Relaxed crystal structures

GdAg12Cd5AlSn5Te12Se12 (C2), relaxed in r2SCAN+rVV10:
{"group": "C2", "cell": {"a": 19.706, "b": 12.151, "c": 12.486, "beta": 107.9}, "sites": [["Gd", "2a", 0, 0.1045, 0], ["Cd", "2b", 0, 0.2271, 0.5], ["Cd", "4c", 0.3362, 0.2248, 0.1618], ["Cd", "4c", 0.3404, 0.2448, 0.661], ["Al", "2a", 0, 0.7361, 0], ["Sn", "2b", 0, 0.7277, 0.5], ["Sn", "4c", 0.3206, 0.7422, 0.1752], ["Sn", "4c", 0.3336, 0.7273, 0.6696], ["Ag", "4c", 0.1694, 0.0024, 0.0795], ["Ag", "4c", 0.5038, -0.0175, 0.2217], ["Ag", "4c", 0.1755, 0.0065, 0.5975], ["Ag", "4c", 0.0006, -0.0034, 0.2594], ["Ag", "4c", 0.3529, -0.0112, 0.9157], ["Ag", "4c", 0.342, 0.0052, 0.425], ["Te", "4c", 0.0766, 0.876, 0.1511], ["Te", "4c", 0.4188, 0.8698, 0.3296], ["Te", "4c", 0.7441, 0.8709, 0.4928], ["Te", "4c", 0.0859, 0.8634, 0.6614], ["Te", "4c", 0.4286, 0.8178, 0.859], ["Te", "4c", 0.7457, 0.8717, 1.0059], ["Se", "4c", 0.0736, 0.6226, 0.9258], ["Se", "4c", 0.3961, 0.6005, 0.1111], ["Se", "4c", 0.7508, 0.6075, 0.2563], ["Se", "4c", 0.0728, 0.6087, 0.403], ["Se", "4c", 0.4099, 0.6078, 0.5786], ["Se", "4c", 0.7641, 0.6178, 0.7579]]}

GdAg12Cd5InSn5Te12Se12 (C2), relaxed in r2SCAN+rVV10:
{"group": "C2", "cell": {"a": 19.766, "b": 12.214, "c": 12.517, "beta": 108.09}, "sites": [["Gd", "2a", 0, 0.1066, 0], ["Cd", "2b", 0, 0.2254, 0.5], ["Cd", "4c", 0.3361, 0.2207, 0.165], ["Cd", "4c", 0.3393, 0.2452, 0.6587], ["In", "2a", 0, 0.7348, 0], ["Sn", "2b", 0, 0.7299, 0.5], ["Sn", "4c", 0.3193, 0.7422, 0.1753], ["Sn", "4c", 0.3343, 0.7268, 0.6693], ["Ag", "4c", 0.1702, 0.0059, 0.0788], ["Ag", "4c", 0.5032, -0.024, 0.2277], ["Ag", "4c", 0.1754, 0.0059, 0.5978], ["Ag", "4c", -0.0019, 0, 0.2594], ["Ag", "4c", 0.3482, -0.0167, 0.9143], ["Ag", "4c", 0.3424, 0.0064, 0.4286], ["Te", "4c", 0.08, 0.8847, 0.1591], ["Te", "4c", 0.4167, 0.8681, 0.3324], ["Te", "4c", 0.7435, 0.8712, 0.491], ["Te", "4c", 0.0864, 0.8639, 0.6624], ["Te", "4c", 0.4281, 0.819, 0.8583], ["Te", "4c", 0.749, 0.8687, 1.0066], ["Se", "4c", 0.0787, 0.6096, 0.9208], ["Se", "4c", 0.396, 0.6048, 0.1097], ["Se", "4c", 0.7507, 0.6073, 0.2592], ["Se", "4c", 0.0719, 0.6112, 0.402], ["Se", "4c", 0.4099, 0.6079, 0.5779], ["Se", "4c", 0.7645, 0.6178, 0.7572]]}

GdAg16Cd7InSn7Te16Se16 (Cmm2), relaxed in r2SCAN+rVV10:
{"group": "Cmm2", "cell": {"a": 17.571, "b": 17.795, "c": 12.283}, "sites": [["Gd", "2a", 0, 0, 0.1052], ["Cd", "2b", 0, 0.5, 0.2518], ["Cd", "4c", 0.25, 0.25, 0.2325], ["Cd", "4d", 0.2482, 0, 0.7164], ["Cd", "4e", 0, 0.2475, 0.7374], ["In", "2a", 0, 0, 0.7371], ["Sn", "2b", 0, 0.5, 0.7301], ["Sn", "4c", 0.25, 0.25, 0.7278], ["Sn", "4d", 0.2628, 0, 0.2481], ["Sn", "4e", 0, 0.2486, 0.2294], ["Ag", "8f", 0.1314, 0.1282, 0.0031], ["Ag", "8f", 0.3738, 0.1197, -0.0007], ["Ag", "8f", 0.105, 0.1185, 0.4842], ["Ag", "8f", 0.3719, 0.1312, 0.507], ["Te", "4e", 0, 0.1201, 0.8844], ["Te", "4e", 0, 0.3772, 0.8668], ["Te", "8f", 0.2521, 0.125, 0.8596], ["Te", "4e", 0, 0.1061, 0.3172], ["Te", "4e", 0, 0.3661, 0.3758], ["Te", "8f", 0.2456, 0.1257, 0.3754], ["Se", "4d", 0.1173, 0, 0.6099], ["Se", "4d", 0.3816, 0, 0.6058], ["Se", "8f", 0.1264, 0.2408, 0.6115], ["Se", "4d", 0.1598, 0, 0.1004], ["Se", "4d", 0.3791, 0, 0.1224], ["Se", "8f", 0.1223, 0.2546, 0.1114]]}

GdAg12Cd5GaSn5Te12Se12 (P1), relaxed in r2SCAN+rVV10:
{"group": "P1", "cell": {"a": 11.587, "b": 12.167, "c": 12.504, "alpha": 89.96, "beta": 105.4, "gamma": 58.4}, "sites": [["Gd", "1a", 1.0005, 0.1181, 0.0031], ["Cd", "1a", -0.0044, 0.2285, 0.4922], ["Cd", "1a", 0.6681, 0.8894, 0.1654], ["Cd", "1a", 0.3405, 0.5559, 0.84], ["Cd", "1a", 0.6765, 0.9004, 0.655], ["Cd", "1a", 0.3336, 0.5709, 0.3416], ["Ga", "1a", 0.6386, 0.4213, 0.1767], ["Sn", "1a", 0, 0.7362, 0.0004], ["Sn", "1a", 0.0034, 0.7287, 0.4985], ["Sn", "1a", 0.3619, 0.0619, 0.8228], ["Sn", "1a", 0.6705, 0.3931, 0.6701], ["Sn", "1a", 0.3316, 0.0627, 0.3301], ["Ag", "1a", 0.3345, 0.8362, 0.077], ["Ag", "1a", 0.669, 0.1752, 0.9304], ["Ag", "1a", -0.002, 0.4734, 0.2335], ["Ag", "1a", 0.9966, 0.4787, 0.7652], ["Ag", "1a", 0.3436, 0.8373, 0.5964], ["Ag", "1a", 0.6515, 0.1851, 0.4041], ["Ag", "1a", 0.9821, 0.0131, 0.2489], ["Ag", "1a", 0.0055, 0.9962, 0.7455], ["Ag", "1a", 0.6871, 0.6349, 0.9184], ["Ag", "1a", 0.3102, 0.3356, 0.0888], ["Ag", "1a", 0.6809, 0.6619, 0.4256], ["Ag", "1a", 0.32, 0.3494, 0.5719], ["Te", "1a", 0.1576, 0.8042, 0.1623], ["Te", "1a", 0.8363, 0.964, 0.8405], ["Te", "1a", 0.8199, 0.4512, 0.326], ["Te", "1a", 0.1681, 0.2829, 0.6627], ["Te", "1a", 0.4903, 0.1264, 0.4914], ["Te", "1a", 0.5093, 0.6174, 0.5111], ["Te", "1a", 0.1733, 0.7763, 0.6651], ["Te", "1a", 0.8263, 0.9521, 0.3381], ["Te", "1a", 0.8571, 0.3974, 0.857], ["Te", "1a", 0.1468, 0.2538, 0.1431], ["Te", "1a", 0.4971, 0.1231, 0.0048], ["Te", "1a", 0.5073, 0.6101, 0.0074], ["Se", "1a", 0.1544, 0.535, 0.9198], ["Se", "1a", 0.8439, 0.6885, 0.0784], ["Se", "1a", 0.7936, 0.2278, 0.1072], ["Se", "1a", 0.2071, 0.0053, 0.8919], ["Se", "1a", 0.4979, 0.8573, 0.2569], ["Se", "1a", 0.5046, 0.3535, 0.7443], ["Se", "1a", 0.1463, 0.5378, 0.4007], ["Se", "1a", 0.856, 0.6818, 0.5929], ["Se", "1a", 0.8238, 0.1961, 0.5821], ["Se", "1a", 0.1771, 0.0172, 0.4157], ["Se", "1a", 0.5289, 0.8508, 0.758], ["Se", "1a", 0.4827, 0.3802, 0.2398]]}

GdAg14Cd6InSn6Te14Se14 (C2), relaxed in r2SCAN+rVV10:
{"group": "C2", "cell": {"a": 19.741, "b": 12.253, "c": 14.049, "beta": 98.41}, "sites": [["Gd", "2a", 0, 0.1108, 0], ["In", "2a", 0, 0.734, 0], ["Cd", "4c", 0.2889, 0.223, 0.8585], ["Cd", "4c", 0.4395, 0.2355, 0.2884], ["Cd", "4c", 0.1426, 0.2314, 0.4332], ["Sn", "4c", 0.232, 0.2389, 0.1516], ["Sn", "4c", 0.0708, 0.2307, 0.717], ["Sn", "4c", 0.3544, 0.2296, 0.5726], ["Ag", "4c", 0.1473, 0.006, 0.9296], ["Ag", "4c", 0.0744, 0.0014, 0.2173], ["Ag", "4c", 0.1285, 0.4826, 0.9307], ["Ag", "4c", 0.0631, 0.4772, 0.1987], ["Ag", "4c", 0.2145, 0.9966, 0.6369], ["Ag", "4c", 0.2097, 0.5042, 0.6514], ["Ag", "2b", 0, -0.0012, 0.5], ["Ag", "2b", 0, 0.5154, 0.5], ["Te", "4c", 0.0351, 0.8819, 0.8633], ["Te", "4c", 0.0307, 0.3223, 0.8789], ["Te", "4c", 0.1029, 0.3701, 0.5764], ["Te", "4c", 0.2481, 0.3675, 0.9971], ["Te", "4c", 0.1793, 0.3658, 0.2849], ["Te", "4c", 0.3185, 0.3667, 0.7119], ["Te", "4c", 0.3935, 0.3627, 0.432], ["Se", "4c", 0.1014, 0.6099, 0.0702], ["Se", "4c", 0.1358, 0.1045, 0.0913], ["Se", "4c", 0.3338, 0.1115, 0.2082], ["Se", "4c", 0.1761, 0.1108, 0.7779], ["Se", "4c", 0.9675, 0.1128, 0.6431], ["Se", "4c", 0.4547, 0.1051, 0.6477], ["Se", "4c", 0.2535, 0.1097, 0.4966]]}

Ag2CdSnTe2Se2 (Fmm2), relaxed in r2SCANh:
{"group": "Fmm2", "cell": {"a": 8.686, "b": 8.942, "c": 12.681}, "sites": [["Ag", "8b", 0.25, 0.25, 0], ["Cd", "4a", 0, 0, 0.2284], ["Sn", "4a", 0, 0, 0.7334], ["Te", "8c", 0, 0.247, 0.8628], ["Se", "8d", 0.2385, 0, 0.6123]]}

GdAg14Cd6GaSn6Te14Se14 (P1), relaxed in r2SCAN+rVV10:
{"group": "P1", "cell": {"a": 11.59, "b": 12.231, "c": 14.02, "alpha": 89.97, "beta": 82.87, "gamma": 58.21}, "sites": [["Gd", "1a", -0.0012, 0.1243, 0.0028], ["Cd", "1a", 0.5733, 0.9381, 0.1414], ["Cd", "1a", 0.4317, 0.5123, 0.8623], ["Cd", "1a", 0.8773, 0.7908, 0.7071], ["Cd", "1a", 0.1326, 0.6628, 0.2896], ["Cd", "1a", 0.2871, 0.0857, 0.5666], ["Cd", "1a", 0.7157, 0.3749, 0.424], ["Ga", "1a", 0.5352, 0.4702, 0.1522], ["Sn", "1a", -0.0005, 0.7357, -0.0003], ["Sn", "1a", 0.4653, 0.0063, 0.8473], ["Sn", "1a", 0.143, 0.1598, 0.2815], ["Sn", "1a", 0.8586, 0.3021, 0.7161], ["Sn", "1a", 0.7115, 0.8736, 0.4256], ["Sn", "1a", 0.2931, 0.5838, 0.5715], ["Ag", "1a", 0.2883, 0.8583, 0.0677], ["Ag", "1a", 0.7122, 0.1529, 0.9383], ["Ag", "1a", 0.1477, 0.9266, 0.7848], ["Ag", "1a", 0.842, 0.0833, 0.2088], ["Ag", "1a", 0.2634, 0.3585, 0.0723], ["Ag", "1a", 0.7308, 0.6124, 0.9331], ["Ag", "1a", 0.1282, 0.4159, 0.7972], ["Ag", "1a", 0.8632, 0.5424, 0.2017], ["Ag", "1a", 0.4287, 0.7803, 0.3611], ["Ag", "1a", 0.5723, 0.2138, 0.639], ["Ag", "1a", 0.4184, 0.2985, 0.3491], ["Ag", "1a", 0.5795, 0.7125, 0.6497], ["Ag", "1a", -0.0045, 0.0055, 0.4991], ["Ag", "1a", -0.0017, 0.5118, 0.4973], ["Te", "1a", 0.0647, 0.8472, 0.1393], ["Te", "1a", 0.9272, 0.9147, 0.8612], ["Te", "1a", 0.0648, 0.2983, 0.1216], ["Te", "1a", 0.938, 0.3594, 0.8765], ["Te", "1a", 0.2081, 0.2644, 0.4234], ["Te", "1a", 0.7918, 0.4709, 0.5734], ["Te", "1a", 0.4972, 0.1216, 0.0012], ["Te", "1a", 0.5007, 0.6119, 0.0082], ["Te", "1a", 0.3598, 0.1865, 0.7141], ["Te", "1a", 0.6324, 0.5438, 0.278], ["Te", "1a", 0.6345, 0.0499, 0.2878], ["Te", "1a", 0.3623, 0.6841, 0.7139], ["Te", "1a", 0.7858, 0.9704, 0.5678], ["Te", "1a", 0.2097, 0.7601, 0.4335], ["Se", "1a", 0.2005, 0.5124, 0.9296], ["Se", "1a", 0.7987, 0.7113, 0.068], ["Se", "1a", 0.2691, 0.9733, 0.909], ["Se", "1a", 0.7311, 0.2586, 0.0897], ["Se", "1a", 0.6665, 0.7755, 0.7915], ["Se", "1a", 0.3455, 0.4438, 0.2057], ["Se", "1a", 0.3504, 0.9331, 0.219], ["Se", "1a", 0.652, 0.2825, 0.7817], ["Se", "1a", 0.9364, 0.1422, 0.3507], ["Se", "1a", 0.065, 0.0792, 0.6442], ["Se", "1a", 0.9118, 0.6494, 0.3498], ["Se", "1a", 0.0917, 0.5578, 0.6439], ["Se", "1a", 0.5088, 0.8543, 0.5009], ["Se", "1a", 0.4952, 0.3628, 0.4971]]}

EuAg12Cd5Sn5SiTe12Se12 (C2), relaxed in r2SCAN+rVV10:
{"group": "C2", "cell": {"a": 19.749, "b": 12.201, "c": 12.52, "beta": 108.03}, "sites": [["Eu", "2a", 0, 0.1187, 0], ["Cd", "2b", 0, 0.2308, 0.5], ["Cd", "4c", 0.3339, 0.2334, 0.1602], ["Cd", "4c", 0.3414, 0.237, 0.6621], ["Si", "2a", 0, 0.7386, 0], ["Sn", "2b", 0, 0.7239, 0.5], ["Sn", "4c", 0.3244, 0.7342, 0.176], ["Sn", "4c", 0.3332, 0.7346, 0.6684], ["Ag", "4c", 0.1705, -0.0001, 0.0865], ["Ag", "4c", 0.502, -0.0097, 0.2261], ["Ag", "4c", 0.1718, 0.0027, 0.5955], ["Ag", "4c", 0.0054, -0.0032, 0.2629], ["Ag", "4c", 0.3475, -0.0056, 0.9139], ["Ag", "4c", 0.3374, 0.0016, 0.4194], ["Te", "4c", 0.0756, 0.8683, 0.1498], ["Te", "4c", 0.4177, 0.87, 0.3282], ["Te", "4c", 0.7486, 0.8707, 0.4979], ["Te", "4c", 0.0826, 0.8625, 0.6611], ["Te", "4c", 0.4263, 0.8332, 0.8534], ["Te", "4c", 0.7432, 0.8713, -0.002], ["Se", "4c", 0.0716, 0.6292, 0.9302], ["Se", "4c", 0.3925, 0.5844, 0.1144], ["Se", "4c", 0.7497, 0.6133, 0.2548], ["Se", "4c", 0.0746, 0.6041, 0.4086], ["Se", "4c", 0.4093, 0.6125, 0.5792], ["Se", "4c", 0.7614, 0.6161, 0.7534]]}

GdAg14Cd6GaSn6Te14Se14 (C2), relaxed in r2SCAN+rVV10:
{"group": "C2", "cell": {"a": 19.677, "b": 12.215, "c": 14.028, "beta": 98.49}, "sites": [["Gd", "2a", 0, 0.1105, 0], ["Ga", "2a", 0, 0.7371, 0], ["Cd", "4c", 0.291, 0.226, 0.8611], ["Cd", "4c", 0.4404, 0.2349, 0.2864], ["Cd", "4c", 0.1408, 0.2316, 0.4303], ["Sn", "4c", 0.2313, 0.2398, 0.1518], ["Sn", "4c", 0.0725, 0.23, 0.7187], ["Sn", "4c", 0.3538, 0.2296, 0.5709], ["Ag", "4c", 0.1461, 0.0027, 0.9303], ["Ag", "4c", 0.0721, 0.9976, 0.2154], ["Ag", "4c", 0.1254, 0.488, 0.9318], ["Ag", "4c", 0.0615, 0.483, 0.1941], ["Ag", "4c", 0.2151, 0.9971, 0.6382], ["Ag", "4c", 0.2097, 0.5042, 0.651], ["Ag", "2b", 0, 0.9985, 0.5], ["Ag", "2b", 0, 0.5148, 0.5], ["Te", "4c", 0.0343, 0.874, 0.8701], ["Te", "4c", 0.0307, 0.3222, 0.8795], ["Te", "4c", 0.103, 0.3688, 0.5764], ["Te", "4c", 0.2455, 0.3699, 0.997], ["Te", "4c", 0.177, 0.3686, 0.2831], ["Te", "4c", 0.319, 0.3667, 0.7112], ["Te", "4c", 0.3933, 0.3625, 0.4298], ["Se", "4c", 0.0948, 0.6209, 0.0657], ["Se", "4c", 0.1358, 0.1031, 0.0923], ["Se", "4c", 0.3333, 0.1116, 0.2082], ["Se", "4c", 0.178, 0.11, 0.7813], ["Se", "4c", 0.9691, 0.1108, 0.6454], ["Se", "4c", 0.4539, 0.1045, 0.647], ["Se", "4c", 0.2519, 0.11, 0.4958]]}

GdAg14Cd6GaSn6Te14Se14 (P1), relaxed in r2SCAN+rVV10:
{"group": "P1", "cell": {"a": 11.604, "b": 12.378, "c": 14, "alpha": 89.71, "beta": 82.59, "gamma": 57.64}, "sites": [["Gd", "1a", 0.0128, 0.1468, 0.0282], ["Cd", "1a", 0.5635, 0.9444, 0.1458], ["Cd", "1a", 0.4244, 0.5146, 0.8604], ["Cd", "1a", 0.8743, 0.7878, 0.7079], ["Cd", "1a", 0.1264, 0.6707, 0.2921], ["Cd", "1a", 0.2814, 0.0912, 0.5651], ["Cd", "1a", 0.7242, 0.37, 0.4319], ["Ga", "1a", 0.1428, 0.1639, 0.2856], ["Sn", "1a", -0.0036, 0.7368, 0], ["Sn", "1a", 0.4544, 0.0084, 0.849], ["Sn", "1a", 0.5453, 0.4665, 0.152], ["Sn", "1a", 0.8586, 0.3022, 0.7209], ["Sn", "1a", 0.708, 0.8776, 0.4286], ["Sn", "1a", 0.2924, 0.582, 0.5706], ["Ag", "1a", 0.2905, 0.8653, 0.0701], ["Ag", "1a", 0.715, 0.1439, 0.9237], ["Ag", "1a", 0.1457, 0.9229, 0.7745], ["Ag", "1a", 0.859, 0.0768, 0.217], ["Ag", "1a", 0.2749, 0.354, 0.0718], ["Ag", "1a", 0.7383, 0.6166, 0.9291], ["Ag", "1a", 0.1292, 0.4169, 0.7982], ["Ag", "1a", 0.8596, 0.559, 0.208], ["Ag", "1a", 0.4177, 0.7945, 0.3567], ["Ag", "1a", 0.5706, 0.213, 0.6372], ["Ag", "1a", 0.424, 0.286, 0.3519], ["Ag", "1a", 0.5772, 0.7144, 0.6449], ["Ag", "1a", -0.0091, 0.0099, 0.4938], ["Ag", "1a", 0.0082, 0.4995, 0.4958], ["Te", "1a", 0.0716, 0.8404, 0.1369], ["Te", "1a", 0.9308, 0.904, 0.8559], ["Te", "1a", 0.0688, 0.3121, 0.141], ["Te", "1a", 0.9395, 0.3601, 0.881], ["Te", "1a", 0.2098, 0.2571, 0.4173], ["Te", "1a", 0.7954, 0.4715, 0.5787], ["Te", "1a", 0.4995, 0.117, -0.0015], ["Te", "1a", 0.5014, 0.6186, 1.0001], ["Te", "1a", 0.3579, 0.1858, 0.7132], ["Te", "1a", 0.6351, 0.5511, 0.2887], ["Te", "1a", 0.6449, 0.0445, 0.2852], ["Te", "1a", 0.3641, 0.6809, 0.7104], ["Te", "1a", 0.7867, 0.9694, 0.5691], ["Te", "1a", 0.2087, 0.7616, 0.4346], ["Se", "1a", 0.1995, 0.5116, 0.9323], ["Se", "1a", 0.7927, 0.717, 0.0692], ["Se", "1a", 0.2582, 0.9722, 0.9061], ["Se", "1a", 0.7337, 0.2347, 0.0858], ["Se", "1a", 0.6572, 0.779, 0.7894], ["Se", "1a", 0.3416, 0.4429, 0.2126], ["Se", "1a", 0.336, 0.9511, 0.22], ["Se", "1a", 0.6465, 0.288, 0.7795], ["Se", "1a", 0.9452, 0.1502, 0.3487], ["Se", "1a", 0.0596, 0.0823, 0.6415], ["Se", "1a", 0.9113, 0.6525, 0.357], ["Se", "1a", 0.0918, 0.556, 0.6434], ["Se", "1a", 0.5043, 0.8577, 0.4988], ["Se", "1a", 0.4981, 0.3624, 0.4951]]}

GdAg14Cd6InSn6Te14Se14 (P1), relaxed in r2SCAN+rVV10:
{"group": "P1", "cell": {"a": 11.638, "b": 12.385, "c": 14.047, "alpha": 89.74, "beta": 82.59, "gamma": 57.73}, "sites": [["Gd", "1a", 0.0095, 0.1495, 0.0219], ["Cd", "1a", 0.5709, 0.9386, 0.1443], ["Cd", "1a", 0.4279, 0.514, 0.8579], ["Cd", "1a", 0.8719, 0.7914, 0.7111], ["Cd", "1a", 0.1267, 0.6693, 0.2926], ["Cd", "1a", 0.2841, 0.0911, 0.568], ["Cd", "1a", 0.7194, 0.3706, 0.4335], ["In", "1a", 0.1445, 0.1635, 0.2866], ["Sn", "1a", 0.0005, 0.7359, -0.0005], ["Sn", "1a", 0.4543, 0.0089, 0.8514], ["Sn", "1a", 0.5453, 0.4665, 0.1516], ["Sn", "1a", 0.8589, 0.3028, 0.7179], ["Sn", "1a", 0.7077, 0.8774, 0.4286], ["Sn", "1a", 0.2898, 0.5847, 0.572], ["Ag", "1a", 0.288, 0.8639, 0.068], ["Ag", "1a", 0.7112, 0.1469, 0.9227], ["Ag", "1a", 0.1437, 0.9257, 0.7742], ["Ag", "1a", 0.8568, 0.0772, 0.2138], ["Ag", "1a", 0.2768, 0.355, 0.0701], ["Ag", "1a", 0.7364, 0.6179, 0.9292], ["Ag", "1a", 0.1299, 0.4178, 0.7986], ["Ag", "1a", 0.8595, 0.5605, 0.2082], ["Ag", "1a", 0.4223, 0.7885, 0.3581], ["Ag", "1a", 0.5694, 0.2128, 0.6367], ["Ag", "1a", 0.4285, 0.2864, 0.3508], ["Ag", "1a", 0.5765, 0.7164, 0.6457], ["Ag", "1a", -0.0091, 0.0053, 0.4967], ["Ag", "1a", 0.0033, 0.5062, 0.5], ["Te", "1a", 0.0713, 0.8401, 0.1386], ["Te", "1a", 0.9304, 0.907, 0.8581], ["Te", "1a", 0.0654, 0.3168, 0.1307], ["Te", "1a", 0.938, 0.3624, 0.8774], ["Te", "1a", 0.2132, 0.2646, 0.4263], ["Te", "1a", 0.7926, 0.4737, 0.5774], ["Te", "1a", 0.5004, 0.1163, 0.0005], ["Te", "1a", 0.5019, 0.6175, -0.0005], ["Te", "1a", 0.3585, 0.1861, 0.7162], ["Te", "1a", 0.6386, 0.5472, 0.2879], ["Te", "1a", 0.6446, 0.0436, 0.2851], ["Te", "1a", 0.3627, 0.6838, 0.7105], ["Te", "1a", 0.7842, 0.969, 0.5703], ["Te", "1a", 0.2096, 0.7609, 0.4341], ["Se", "1a", 0.203, 0.5119, 0.9306], ["Se", "1a", 0.7982, 0.7142, 0.0669], ["Se", "1a", 0.2583, 0.9721, 0.9058], ["Se", "1a", 0.7328, 0.2354, 0.0846], ["Se", "1a", 0.656, 0.7804, 0.7904], ["Se", "1a", 0.3422, 0.4425, 0.2124], ["Se", "1a", 0.3505, 0.9362, 0.2158], ["Se", "1a", 0.6482, 0.2875, 0.7772], ["Se", "1a", 0.9331, 0.1486, 0.3532], ["Se", "1a", 0.0608, 0.0829, 0.6401], ["Se", "1a", 0.911, 0.6523, 0.3575], ["Se", "1a", 0.089, 0.5606, 0.6465], ["Se", "1a", 0.504, 0.8582, 0.499], ["Se", "1a", 0.4943, 0.3651, 0.4974]]}

GdAg14Cd6InSn6Te14Se14 (P1), relaxed in r2SCAN+rVV10:
{"group": "P1", "cell": {"a": 11.631, "b": 12.565, "c": 14.062, "alpha": 89.8, "beta": 82.32, "gamma": 57.24}, "sites": [["Gd", "1a", 0.1447, 0.1279, 0.2922], ["In", "1a", 0.9987, 0.237, 1.0013], ["Cd", "1a", 0.5868, 0.9307, 0.1378], ["Cd", "1a", 0.4354, 0.5061, 0.8507], ["Cd", "1a", 0.8457, 0.8027, 0.7185], ["Cd", "1a", 0.1456, 0.6504, 0.286], ["Cd", "1a", 0.2879, 0.0902, 0.566], ["Cd", "1a", 0.6964, 0.3806, 0.436], ["Sn", "1a", 0.0082, 0.7289, -0.0026], ["Sn", "1a", 0.4254, 0.0238, 0.8599], ["Sn", "1a", 0.5699, 0.4499, 0.1438], ["Sn", "1a", 0.8595, 0.2992, 0.7087], ["Sn", "1a", 0.7168, 0.8735, 0.4251], ["Sn", "1a", 0.2743, 0.5977, 0.5757], ["Ag", "1a", 0.2873, 0.8482, 0.0639], ["Ag", "1a", 0.7151, 0.1437, 0.9296], ["Ag", "1a", 0.1385, 0.9304, 0.7844], ["Ag", "1a", 0.8594, 0.0663, 0.2143], ["Ag", "1a", 0.283, 0.3571, 0.0726], ["Ag", "1a", 0.7151, 0.6444, 0.9321], ["Ag", "1a", 0.1458, 0.4274, 0.7862], ["Ag", "1a", 0.8581, 0.5648, 0.2156], ["Ag", "1a", 0.4229, 0.7921, 0.354], ["Ag", "1a", 0.5721, 0.2105, 0.6393], ["Ag", "1a", 0.4297, 0.2829, 0.3611], ["Ag", "1a", 0.5675, 0.7204, 0.6412], ["Ag", "1a", -0.0017, -0.0022, 0.4982], ["Ag", "1a", 0.0004, 0.4993, 0.503], ["Te", "1a", 0.0744, 0.3218, 0.1465], ["Te", "1a", 0.2103, 0.261, 0.4251], ["Te", "1a", 0.9266, 0.4009, 0.8522], ["Te", "1a", 0.0734, 0.8255, 0.1421], ["Te", "1a", 0.9271, 0.8999, 0.8584], ["Te", "1a", 0.7826, 0.476, 0.5744], ["Te", "1a", 0.5006, 0.1153, 0.0005], ["Te", "1a", 0.5058, 0.6063, -0.0049], ["Te", "1a", 0.3573, 0.1851, 0.7153], ["Te", "1a", 0.6389, 0.5446, 0.2862], ["Te", "1a", 0.6412, 0.042, 0.2843], ["Te", "1a", 0.3553, 0.6886, 0.7137], ["Te", "1a", 0.7837, 0.9676, 0.5705], ["Te", "1a", 0.2138, 0.7574, 0.4283], ["Se", "1a", 0.3762, 0.9124, 0.1995], ["Se", "1a", 0.9007, 0.1528, 0.365], ["Se", "1a", 0.2133, 0.0067, 0.9264], ["Se", "1a", 0.7827, 0.2217, 0.0732], ["Se", "1a", 0.2127, 0.5045, 0.9297], ["Se", "1a", 0.808, 0.7046, 0.0667], ["Se", "1a", 0.6236, 0.7962, 0.793], ["Se", "1a", 0.3704, 0.4221, 0.2114], ["Se", "1a", 0.6571, 0.2776, 0.7788], ["Se", "1a", 0.0672, 0.0772, 0.6415], ["Se", "1a", 0.9216, 0.6469, 0.3596], ["Se", "1a", 0.0706, 0.5767, 0.6448], ["Se", "1a", 0.5088, 0.8574, 0.4936], ["Se", "1a", 0.4775, 0.3734, 0.5087]]}
